Relaxed structures from a DFT study of B on C's site next to B on C's site in SiC (F-43m)

They can include metastable forms and reference structures, such as a clean host or a free molecule. Learned potentials proposed many of the starting structures, and made any amorphous part.

A periodic cell (B2C126Si128, charge -1, net moment 1 μB), relaxed in HSE06:
256
Lattice="-8.6976 8.6976 8.6976 8.6976 -8.6976 8.6976 8.6976 8.6976 -8.6976" pbc="T T T"
Si 8.702 6.57 -6.528
C 7.614 5.439 -5.441
Si 6.528 6.524 -4.355
Si 4.35 8.696 -4.351
Si 4.339 13.044 -4.337
C 3.263 3.267 -3.265
C 7.614 3.264 -3.265
C 5.438 5.438 -3.265
C 9.788 5.436 -3.267
C 7.613 7.611 -3.264
C 5.436 9.781 -3.263
Si 4.351 2.181 -2.178
Si 8.702 2.177 -2.177
Si 13.047 2.173 -2.173
Si 10.874 4.348 -2.18
Si 2.176 4.351 -2.175
Si 6.527 4.351 -2.179
Si 4.351 6.523 -2.177
Si 8.701 6.522 -2.18
Si 6.525 8.696 -2.176
Si 4.346 10.872 -2.172
C 3.264 1.1 -1.09
C 7.617 1.097 -1.088
C 11.959 1.086 -1.086
C 1.087 3.267 -1.088
C 5.439 3.267 -1.09
C 9.788 3.264 -1.089
C 3.262 5.437 -1.088
C 7.614 5.436 -1.09
C 11.957 5.435 -1.089
C 1.086 7.608 -1.088
C 5.438 7.607 -1.089
C 3.263 9.776 -1.089
C 5.457 11.93 -1.081
B 3.237 14.094 -1.063
Si 4.363 0.026 0.004
Si 8.696 0 0
Si 13.048 0 -0.001
Si 2.174 2.18 0
Si 6.53 2.183 -0.001
Si 10.872 2.175 0
Si -0.001 4.351 0.002
Si 4.349 4.351 -0.002
Si 8.701 4.351 -0.001
Si 13.042 4.351 0.001
Si 2.174 6.524 0
Si 6.526 6.522 -0.002
Si 10.872 6.521 0
Si 4.351 8.695 0
Si 2.174 10.869 0
Si 6.532 10.857 0.002
Si 4.368 13.006 0.042
C 7.61 -1.086 1.087
C 16.292 -1.059 1.081
C 3.286 -1.025 1.111
C 1.084 1.1 1.089
C 5.448 1.107 1.09
C 9.785 1.086 1.085
C 14.126 1.097 1.087
C -1.091 3.267 1.089
C 3.261 3.267 1.087
C 7.614 3.267 1.086
C 11.956 3.264 1.088
C 1.086 5.437 1.088
C 5.435 5.437 1.084
C 9.786 5.435 1.088
C 3.262 7.608 1.087
C 7.617 7.604 1.087
C 1.085 9.776 1.089
C 5.451 9.764 1.092
C 3.293 11.891 1.119
B 1.111 14.094 1.063
Si 2.179 0.026 2.189
Si 6.522 0.002 2.173
Si 10.872 -0.006 2.169
Si 15.214 0.011 2.172
Si -0.003 2.181 2.177
Si 4.351 2.183 2.176
Si 8.697 2.173 2.173
Si 13.042 2.177 2.176
Si 10.87 4.348 2.179
Si -2.179 4.35 2.179
Si 2.172 4.351 2.175
Si 6.521 4.351 2.171
Si -0.003 6.523 2.177
Si 4.349 6.523 2.174
Si 8.699 6.521 2.176
Si -2.177 8.696 2.175
Si 2.174 8.695 2.177
Si 6.531 8.688 2.176
Si 4.363 10.839 2.189
Si 0.002 10.872 2.172
Si -2.163 13.044 2.164
Si 2.216 13.006 2.194
C 3.288 -3.267 3.283
C 7.617 -3.263 3.268
C 1.093 -1.059 3.277
C 5.437 -1.084 3.263
C 9.785 -1.094 3.255
C 14.135 -1.086 3.258
C -1.09 1.093 3.263
C 3.264 1.107 3.273
C 7.61 1.085 3.259
C 11.958 1.077 3.252
C -3.266 3.264 3.265
C 1.085 3.267 3.265
C 5.435 3.266 3.261
C 9.781 3.257 3.259
C -1.09 5.438 3.264
C 3.258 5.437 3.261
C 7.603 5.435 3.254
C 11.955 5.436 3.267
C 1.085 7.607 3.264
C 5.438 7.605 3.263
C -1.088 9.781 3.262
C 3.266 9.764 3.277
C 1.093 11.93 3.283
C 5.444 11.949 3.269
C -3.259 11.962 3.258
Si 2.18 -2.176 4.34
Si 6.522 -2.176 4.348
Si 10.874 -2.175 4.345
Si 4.348 0.002 4.348
Si 8.695 -0.01 4.341
Si 6.519 2.171 4.345
Si 10.869 2.159 4.34
Si 8.686 4.346 4.342
Si 4.345 4.351 4.347
Si 6.524 6.521 4.35
Si -2.171 10.875 4.345
Si -4.345 13.048 4.344
Si 0.01 13.044 4.337
Si 4.36 -4.352 4.355
Si 8.7 -4.347 4.35
Si 0.002 0.011 4.355
Si -2.178 2.177 4.352
Si 2.173 2.183 4.356
Si -0.005 4.35 4.353
Si -2.18 6.524 4.354
Si 2.172 6.522 4.352
Si 10.866 6.521 4.358
Si -0.001 8.696 4.351
Si 4.35 8.688 4.356
Si 2.177 10.857 4.358
C 7.611 -5.432 5.436
C 5.443 -3.263 5.443
C 9.788 -3.261 5.437
C 3.262 -1.086 5.435
C 7.608 -1.092 5.434
C 11.96 -1.09 5.433
C 1.087 1.097 5.443
C 5.433 1.085 5.435
C 9.78 1.066 5.42
C 11.952 3.233 5.414
C -1.091 3.264 5.439
C 3.26 3.267 5.44
C 7.602 3.251 5.428
C -3.266 5.439 5.44
C 1.084 5.436 5.44
C 5.429 5.435 5.429
C 9.758 5.43 5.415
C -1.089 7.611 5.439
C 3.261 7.604 5.442
C 7.609 7.614 5.435
C -3.26 9.791 5.434
C 1.088 9.775 5.445
C 5.436 9.783 5.439
C 3.265 11.955 5.438
Si 8.695 -6.515 6.521
Si 6.525 -4.347 6.526
Si 4.347 -2.177 6.521
Si 8.697 -2.174 6.523
Si 2.174 0 6.521
Si 6.515 -0.01 6.521
Si 10.872 -0.002 6.52
Si 8.682 2.141 6.508
Si -0.002 2.177 6.527
Si 4.347 2.173 6.523
Si -2.187 4.346 6.533
Si 6.516 4.346 6.512
Si 10.83 4.308 6.503
Si 2.173 4.351 6.527
Si -0.006 6.522 6.527
Si 4.351 6.521 6.525
Si 8.698 6.522 6.524
Si -4.354 6.57 6.528
Si -2.168 8.709 6.525
Si 2.173 8.692 6.528
Si 6.524 8.699 6.524
C 7.598 -7.591 7.607
C 5.432 -5.431 7.611
C 7.611 -3.261 7.613
C 1.091 -1.091 7.608
C 5.429 -1.094 7.611
C -1.078 1.077 7.611
C 3.26 1.086 7.61
C 7.595 1.066 7.606
C 9.753 3.193 7.578
C 1.085 3.264 7.613
C 5.433 3.257 7.607
C -1.093 5.436 7.614
C 3.262 5.435 7.612
C 7.589 5.43 7.583
C -3.246 7.639 7.617
C 1.085 7.607 7.614
C 5.436 7.611 7.61
Si 8.683 -8.672 8.693
Si 6.516 -6.514 8.698
Si 6.52 -2.175 8.699
Si 0.005 -0.006 8.697
Si 4.343 -0.006 8.698
Si 8.694 -0.002 8.698
Si 2.174 2.175 8.697
Si 6.514 2.159 8.695
Si -0.005 4.348 8.699
Si 4.353 4.348 8.695
Si 8.677 4.308 8.655
Si -2.184 6.521 8.703
Si 2.174 6.521 8.697
Si 6.532 6.521 8.692
Si -6.524 6.657 8.698
C 5.432 -3.261 9.787
C 3.258 -1.091 9.786
C 7.607 -1.09 9.786
C 1.089 1.086 9.784
C 5.426 1.077 9.784
C 7.589 3.233 9.778
C -1.085 3.257 9.788
C 3.263 3.264 9.781
C -3.241 5.43 9.811
C 1.086 5.435 9.783
C 5.441 5.436 9.781
C 3.263 7.607 9.781
Si 4.344 -2.176 10.877
Si 2.174 0 10.873
Si 0.001 2.173 10.872
Si 4.351 2.177 10.867
Si -2.168 4.346 10.883
Si 2.175 4.351 10.868
Si -4.35 6.522 10.871
Si -0.002 6.521 10.87
Si 4.354 6.522 10.868
C 1.087 -1.086 11.96
C 5.433 -1.086 11.961
C -1.085 1.085 11.96
C 3.261 1.097 11.952
C 1.088 3.267 11.955
C 3.264 5.436 11.955
Si 0.001 0.002 13.047
Si 4.346 0.011 13.04
Si -2.171 2.171 13.05
Si 2.175 2.183 13.039
C 3.255 -1.059 14.118
C 1.084 1.107 14.121
Si 2.17 0.026 15.206
C 1.062 -1.025 16.283

A periodic cell (B2C126Si128, charge +1, net moment 1 μB), relaxed in DD-r2SCAN (15.3% exact exchange):
256
Lattice="-8.6887 8.6887 8.6887 8.6887 -8.6887 8.6887 8.6887 8.6887 -8.6887" pbc="T T T"
Si 8.687 6.589 -6.527
C 5.438 7.6 -5.439
C 5.425 11.949 -5.425
Si 6.53 6.522 -4.359
Si 4.346 8.685 -4.347
Si 6.512 10.863 -4.34
C 3.262 3.267 -3.263
C 5.445 5.431 -3.274
C 9.78 5.428 -3.264
C 3.262 7.599 -3.263
C 7.611 7.599 -3.267
C 5.431 9.77 -3.259
Si 4.348 2.188 -2.177
Si 13.034 2.169 -2.168
Si 6.525 4.347 -2.178
Si 10.864 4.34 -2.173
Si 2.175 4.351 -2.174
Si 4.351 6.516 -2.179
Si 8.695 6.513 -2.175
Si 2.174 8.68 -2.173
Si 6.52 8.684 -2.174
Si 4.343 10.853 -2.166
C 3.26 1.105 -1.089
C 7.602 1.089 -1.084
C 11.946 1.084 -1.084
C 1.086 3.267 -1.086
C 5.435 3.266 -1.09
C 9.776 3.257 -1.087
C 3.262 5.433 -1.09
C 7.608 5.43 -1.09
C 11.945 5.43 -1.087
C 1.086 7.6 -1.086
C 5.436 7.597 -1.09
C 3.261 9.763 -1.086
C 7.612 9.762 -1.087
C 5.449 11.916 -1.074
B 3.129 14.014 -0.943
Si 4.365 0.05 0.005
Si 8.688 -0.002 0.001
Si 13.031 0 -0.001
Si 2.172 2.191 0
Si 6.524 2.187 -0.002
Si 10.86 2.17 -0.001
Si 8.693 4.346 -0.002
Si 13.028 4.346 0.001
Si -0.002 4.351 0.003
Si 4.346 4.35 -0.003
Si 2.173 6.516 0.001
Si 6.521 6.514 -0.002
Si 10.861 6.514 -0.001
Si -0.002 8.68 0.002
Si 4.351 8.678 0.002
Si 2.181 10.838 0.01
Si 6.532 10.838 0.009
Si 4.395 12.966 0.078
B 1.229 14.014 0.957
C 7.6 -1.085 1.088
C 3.292 -1.009 1.12
C 1.083 1.105 1.088
C 5.444 1.111 1.092
C 9.773 1.084 1.084
C 14.116 1.091 1.084
C -1.092 3.267 1.09
C 3.258 3.267 1.087
C 7.607 3.264 1.085
C 11.945 3.258 1.087
C 1.081 5.433 1.091
C 5.43 5.432 1.083
C 9.777 5.428 1.086
C -1.091 7.599 1.09
C 3.259 7.599 1.088
C 7.61 7.594 1.085
C 5.45 9.747 1.092
C 1.085 9.763 1.09
C 3.301 11.857 1.129
Si 4.352 -2.177 2.181
Si 2.177 0.05 2.193
Si 6.517 0.003 2.172
Si 10.86 -0.006 2.166
Si 15.197 0.013 2.171
Si -0.006 2.188 2.177
Si 4.347 2.189 2.175
Si 8.687 2.17 2.167
Si 13.029 2.173 2.173
Si 6.513 4.348 2.166
Si 10.858 4.341 2.171
Si 2.169 4.35 2.175
Si -0.007 6.516 2.18
Si 4.345 6.515 2.173
Si 8.69 6.513 2.17
Si -2.175 8.685 2.174
Si 2.174 8.678 2.18
Si 6.529 8.673 2.177
Si 4.377 10.807 2.205
Si 0.005 10.853 2.171
Si 2.25 12.966 2.223
C 11.948 1.075 3.25
C 7.594 5.43 3.25
C -1.047 14.113 3.218
C 3.293 -3.266 3.285
C 7.611 -3.258 3.268
C 1.107 -1.074 3.253
C 5.432 -1.081 3.26
C 9.775 -1.09 3.254
C -1.086 1.089 3.257
C 3.263 1.111 3.273
C 7.602 1.085 3.257
C 1.081 3.266 3.264
C 5.43 3.265 3.259
C 9.771 3.253 3.255
C -1.102 5.431 3.273
C 3.254 5.432 3.259
C 11.941 5.429 3.262
C -3.268 7.6 3.266
C 1.081 7.597 3.264
C 5.433 7.596 3.261
C 3.263 9.747 3.278
C -1.088 9.77 3.26
C -3.253 11.949 3.254
C 1.097 11.916 3.277
Si 8.694 -4.341 4.348
Si 2.186 -2.181 4.346
Si 6.518 -2.175 4.346
Si 10.862 -2.174 4.341
Si -0.002 0.01 4.349
Si 4.343 0.003 4.346
Si 8.684 -0.011 4.336
Si 6.508 2.167 4.337
Si 10.854 2.152 4.328
Si 4.338 4.348 4.342
Si 8.669 4.339 4.324
Si 13.016 4.337 4.347
Si 2.169 6.514 4.35
Si 6.514 6.514 4.343
Si 10.847 6.513 4.337
Si -0.002 8.684 4.348
Si -2.168 10.863 4.34
Si 0.02 13.024 4.337
Si 4.365 -4.354 4.363
Si 2.169 2.187 4.353
Si -0.007 4.347 4.353
Si -2.187 6.522 4.358
Si 4.348 8.673 4.357
Si 2.18 10.838 4.36
C 7.603 -5.424 5.432
C 5.439 -3.258 5.44
C 9.778 -3.256 5.431
C 3.259 -1.085 5.429
C 7.601 -1.089 5.43
C 1.087 1.089 5.43
C 5.428 1.085 5.431
C 9.773 1.071 5.421
C 11.941 3.23 5.412
C -1.094 3.26 5.436
C 3.256 3.264 5.435
C 7.594 3.251 5.423
C 1.081 5.43 5.436
C 5.421 5.43 5.423
C 9.743 5.427 5.404
C -1.096 7.599 5.439
C 3.256 7.594 5.439
C 7.6 7.607 5.429
C -3.261 9.777 5.431
C 1.084 9.762 5.44
C 5.431 9.771 5.435
C -1.081 11.949 5.423
C 3.262 11.94 5.435
C -3.3 5.424 5.47
Si 10.794 4.289 6.448
Si 8.685 -6.499 6.513
Si 6.519 -4.341 6.522
Si 4.344 -2.175 6.517
Si 8.689 -2.174 6.517
Si 2.172 -0.002 6.516
Si 6.507 -0.011 6.512
Si 8.66 2.134 6.488
Si -0.003 2.172 6.52
Si 4.338 2.17 6.515
Si -2.18 4.336 6.537
Si 2.169 4.346 6.521
Si 6.495 4.339 6.497
Si -0.004 6.513 6.524
Si 4.342 6.513 6.519
Si 8.679 6.518 6.507
Si -4.356 6.589 6.515
Si -2.168 8.698 6.515
Si 2.171 8.681 6.524
Si 6.514 8.692 6.517
Si 0.003 10.861 6.514
C 7.586 -7.576 7.597
C 5.425 -5.424 7.604
C 7.603 -3.256 7.607
C 1.09 -1.09 7.6
C 5.425 -1.09 7.604
C 3.256 1.084 7.602
C 7.593 1.071 7.602
C 9.757 3.201 7.585
C 1.084 3.257 7.604
C 5.426 3.253 7.6
C -1.092 5.428 7.609
C 3.257 5.428 7.606
C 7.576 5.427 7.571
C -3.264 7.614 7.624
C 1.082 7.598 7.607
C 5.429 7.604 7.601
Si 8.62 4.289 8.622
Si 8.664 -8.635 8.68
Si 6.506 -6.501 8.69
Si 6.513 -2.174 8.691
Si 0.006 -0.008 8.689
Si 4.337 -0.006 8.688
Si 2.171 2.17 8.689
Si 6.499 2.152 8.683
Si -0.002 4.34 8.693
Si 4.342 4.341 8.686
Si -2.172 6.508 8.703
Si 2.171 6.514 8.689
Si 6.509 6.513 8.676
Si -6.524 6.769 8.682
C 5.425 -3.257 9.778
C 3.254 -1.089 9.776
C 1.087 1.083 9.775
C 5.421 1.075 9.776
C 7.584 3.23 9.769
C -1.083 3.251 9.78
C 3.258 3.258 9.773
C -3.233 5.422 9.81
C 1.084 5.43 9.773
C 5.434 5.429 9.77
C 3.259 7.599 9.772
C 7.601 7.62 9.752
Si 6.518 4.337 10.845
Si 6.508 -4.341 10.866
Si 4.338 -2.174 10.862
Si 2.171 0 10.859
Si 0.004 2.169 10.863
Si 4.344 2.173 10.857
Si -2.155 4.335 10.883
Si 2.172 4.346 10.857
Si -0.001 6.513 10.861
Si 4.345 6.515 10.855
C 1.084 -1.085 11.946
C -1.083 1.083 11.948
C 3.256 1.091 11.945
C 1.087 3.265 11.942
C 3.261 5.431 11.942
C -3.246 3.244 11.96
Si 0 0.004 13.031
Si 4.343 0.013 13.026
Si -2.164 2.166 13.042
Si 2.173 2.188 13.023
Si 4.349 4.348 13.025
C 3.235 -1.069 14.118
C 1.08 1.113 14.103
Si 2.163 0.054 15.182
C 1.049 -1.001 16.255

A periodic cell (B2C126Si128), relaxed in DD-r2SCAN (15.3% exact exchange):
256
Lattice="-8.6887 8.6887 8.6887 8.6887 -8.6887 8.6887 8.6887 8.6887 -8.6887" pbc="T T T"
Si 8.728 6.588 -6.556
C 5.44 7.601 -5.441
C 5.42 11.951 -5.419
Si 6.54 6.52 -4.369
Si 4.347 8.683 -4.349
Si 6.51 10.863 -4.338
C 5.449 5.432 -3.278
C 9.781 5.43 -3.267
C 7.612 7.601 -3.268
C 5.43 9.769 -3.259
Si 4.349 2.19 -2.178
Si 8.692 2.174 -2.175
Si 13.032 2.17 -2.17
Si 6.527 4.348 -2.182
Si 10.863 4.341 -2.176
Si 2.174 4.351 -2.176
Si 4.354 6.515 -2.183
Si 8.696 6.514 -2.179
Si 6.52 8.683 -2.176
Si 4.338 10.851 -2.167
C 3.26 1.112 -1.088
C 7.604 1.094 -1.085
C 11.946 1.084 -1.084
C 5.437 3.269 -1.091
C 9.776 3.258 -1.088
C 3.263 5.433 -1.091
C 7.61 5.431 -1.091
C 11.942 5.429 -1.087
C 5.437 7.595 -1.091
C 3.26 9.755 -1.089
C 7.61 9.762 -1.086
C 5.442 11.915 -1.072
B 3.125 14.03 -0.954
Si 8.686 0 0.001
Si 13.033 0 0
Si 4.367 0.057 0.009
Si 2.171 2.194 0
Si 6.527 2.189 -0.001
Si 10.86 2.171 0
Si 8.694 4.347 -0.001
Si 13.025 4.347 0.002
Si -0.005 4.351 0.004
Si 4.347 4.351 -0.003
Si 2.171 6.515 0
Si 6.523 6.513 -0.002
Si 10.86 6.514 0
Si 4.349 8.676 0
Si 8.694 8.681 0
Si 2.171 10.834 0
Si 6.525 10.838 0.007
Si 4.37 12.967 0.073
B 1.217 14.03 0.955
C 7.598 -1.085 1.087
C 16.291 -1.06 1.065
C 3.292 -0.994 1.121
C 1.082 1.112 1.089
C 5.446 1.118 1.093
C 9.773 1.084 1.085
C 14.115 1.094 1.086
C 3.258 3.27 1.088
C 7.609 3.266 1.086
C 11.943 3.258 1.089
C 1.079 5.433 1.092
C 5.431 5.432 1.084
C 9.777 5.429 1.088
C 3.258 7.595 1.088
C 7.611 7.593 1.086
C 5.449 9.743 1.092
C 1.082 9.755 1.089
C 3.296 11.846 1.126
Si 4.347 -2.173 2.176
Si 6.516 0.005 2.172
Si 10.86 -0.008 2.166
Si 15.202 0.012 2.168
Si 2.18 0.057 2.196
Si -0.007 2.19 2.179
Si 4.348 2.192 2.178
Si 8.687 2.17 2.171
Si 13.027 2.174 2.176
Si 6.516 4.348 2.17
Si 10.857 4.341 2.177
Si 2.168 4.351 2.177
Si -0.012 6.515 2.183
Si 4.345 6.514 2.175
Si 8.691 6.512 2.175
Si -2.178 8.683 2.177
Si 2.17 8.676 2.179
Si 6.528 8.672 2.176
Si 4.367 10.804 2.197
Si 0.004 10.851 2.167
Si 2.243 12.967 2.2
C 9.774 -1.096 3.249
C -3.248 11.951 3.25
C -1.038 14.119 3.209
C 3.287 -3.266 3.277
C 7.606 -3.26 3.263
C 1.106 -1.06 3.258
C 5.429 -1.08 3.258
C -1.087 1.092 3.259
C 3.264 1.118 3.276
C 7.601 1.083 3.255
C 11.946 1.074 3.25
C 1.079 3.269 3.266
C 5.431 3.267 3.26
C 9.771 3.251 3.258
C -1.107 5.432 3.279
C 3.254 5.432 3.261
C 7.597 5.429 3.254
C 11.938 5.43 3.268
C -3.27 7.601 3.269
C 1.079 7.595 3.266
C 5.434 7.595 3.263
C 3.262 9.743 3.278
C -1.088 9.769 3.26
C 1.098 11.915 3.271
C 5.437 11.931 3.267
Si 8.69 -4.34 4.344
Si 2.184 -2.177 4.338
Si 6.513 -2.175 4.343
Si 10.863 -2.175 4.338
Si 0.004 0.012 4.346
Si 4.343 0.005 4.346
Si 8.684 -0.017 4.333
Si 10.853 2.15 4.335
Si 6.51 2.167 4.34
Si 4.341 4.348 4.345
Si 8.672 4.336 4.335
Si 6.517 6.514 4.347
Si -0.005 8.683 4.35
Si -2.168 10.863 4.339
Si 0.022 13.027 4.327
Si 4.358 -4.352 4.354
Si 2.17 2.189 4.356
Si -0.011 4.348 4.357
Si 13.008 4.338 4.362
Si -2.198 6.52 4.37
Si 2.168 6.513 4.352
Si 10.847 6.512 4.352
Si 4.347 8.672 4.357
Si 2.177 10.838 4.355
C 7.6 -5.422 5.429
C 11.951 -5.42 5.423
C 5.434 -3.26 5.436
C 9.776 -3.257 5.429
C 3.257 -1.085 5.428
C 7.597 -1.094 5.426
C 11.951 -1.094 5.423
C 1.085 1.094 5.434
C 5.426 1.083 5.43
C 9.769 1.054 5.411
C 7.594 3.242 5.423
C 11.932 3.227 5.418
C -1.098 3.262 5.44
C 3.256 3.266 5.438
C 1.079 5.431 5.439
C 5.424 5.429 5.426
C 9.744 5.422 5.413
C -1.098 7.601 5.442
C 3.257 7.593 5.441
C 7.602 7.608 5.431
C -3.259 9.781 5.431
C 1.084 9.762 5.439
C 5.43 9.772 5.434
C 3.26 11.94 5.432
C -1.078 11.951 5.42
C -3.309 5.43 5.481
Si 8.682 -6.496 6.512
Si 6.515 -4.34 6.519
Si 4.339 -2.177 6.515
Si 8.685 -2.175 6.515
Si 2.171 0 6.515
Si 6.503 -0.017 6.513
Si 10.86 -0.012 6.511
Si 8.663 2.115 6.493
Si -0.005 2.174 6.522
Si 4.341 2.17 6.517
Si -2.191 4.338 6.54
Si 2.169 4.347 6.524
Si 6.506 4.336 6.502
Si 10.787 4.279 6.49
Si -0.008 6.514 6.525
Si 4.345 6.512 6.521
Si 8.684 6.516 6.513
Si -2.172 8.7 6.522
Si 2.17 8.681 6.523
Si 6.514 8.693 6.517
Si -4.386 6.588 6.557
C 7.584 -7.571 7.596
C 5.422 -5.423 7.604
C 9.772 -5.418 7.602
C 7.599 -3.257 7.606
C 1.089 -1.09 7.6
C 5.419 -1.096 7.603
C 9.772 -1.093 7.602
C 3.255 1.084 7.603
C 7.582 1.054 7.598
C 9.734 3.158 7.564
C 1.083 3.258 7.606
C 5.428 3.251 7.6
C -1.097 5.43 7.61
C 3.259 5.429 7.607
C 7.583 5.422 7.573
C -3.26 7.629 7.625
C 1.082 7.599 7.607
C 5.432 7.604 7.603
Si 8.66 4.279 8.617
Si 8.664 -8.632 8.68
Si 6.504 -6.499 8.691
Si 6.508 -2.175 8.692
Si 4.337 -0.007 8.69
Si 8.681 -0.012 8.69
Si 6.506 2.15 8.683
Si 2.171 2.171 8.689
Si -0.006 4.341 8.692
Si 4.348 4.341 8.686
Si -2.18 6.512 8.702
Si 2.171 6.514 8.689
Si 6.522 6.512 8.676
Si -6.518 6.782 8.689
C 7.594 -5.42 9.781
C 5.421 -3.258 9.781
C 3.253 -1.09 9.778
C 7.594 -1.094 9.781
C 1.087 1.084 9.775
C 5.421 1.074 9.776
C 7.589 3.227 9.762
C -1.086 3.251 9.778
C 3.259 3.258 9.772
C -3.241 5.422 9.805
C 1.083 5.429 9.771
C 5.439 5.43 9.768
C 3.26 7.599 9.771
Si 6.533 4.338 10.838
Si 6.503 -4.34 10.871
Si 4.335 -2.175 10.868
Si 2.17 0 10.863
Si 0.001 2.17 10.861
Si 4.347 2.174 10.856
Si -2.164 4.336 10.876
Si 2.173 4.347 10.855
Si -0.003 6.512 10.857
Si 4.35 6.514 10.853
C -1.084 1.083 11.948
C 3.257 1.094 11.944
C 1.086 3.266 11.94
C 3.262 5.431 11.939
C 1.085 -1.085 11.951
Si -0.001 0.005 13.033
Si 4.338 0.012 13.032
Si -2.169 2.167 13.038
Si 2.172 2.189 13.022
Si 4.353 4.348 13.021
C 3.236 -1.06 14.12
C 1.078 1.118 14.102
Si 2.162 0.057 15.182
C 1.05 -0.994 16.257
